Relaxed crystal structures

ScPd6Sn (P4/mmm), relaxed in r2SCAN:
{"group": "P4/mmm", "cell": {"a": 5.631, "c": 4.007}, "sites": [["Sc", "1a", 0, 0, 0], ["Pd", "2f", 0, 0.5, 0], ["Pd", "4k", 0.2484, 0.2484, 0.5], ["Sn", "1c", 0.5, 0.5, 0]]}

PdSn2 (Fm-3m), relaxed in PBEsol:
{"group": "Fm-3m", "cell": {"a": 6.444}, "sites": [["Pd", "4a", 0, 0, 0], ["Sn", "8c", 0.25, 0.25, 0.25]]}

PdSnTe (R3), relaxed in r2SCAN:
{"group": "R3", "cell": {"a": 9.311, "c": 11.334}, "sites": [["Pd", "3a", 0, 0, 0], ["Pd", "9b", 0.1623, 0.832, 0.3327], ["Sn", "3a", 0, 0, 0.3681], ["Sn", "9b", 0.7501, 0.9974, 0.1235], ["Te", "3a", 0, 0, 0.6235], ["Te", "9b", 0.2539, 0.0028, 0.8763]]}

PdInSn (Cmce), relaxed in r2SCAN:
{"group": "Cmce", "cell": {"a": 12.344, "b": 6.42, "c": 6.435}, "sites": [["Pd", "8d", 0.1162, 0, 0], ["Sn", "8f", 0, 0.3397, 0.1594], ["In", "8e", 0.25, 0.2478, 0.25]]}

PdInSn (P42/mmc), relaxed in r2SCAN:
{"group": "P4_2/mmc", "cell": {"a": 4.543, "c": 6.451}, "sites": [["Pd", "2c", 0, 0.5, 0], ["Sn", "2e", 0, 0, 0.25], ["In", "2f", 0.5, 0.5, 0.25]]}
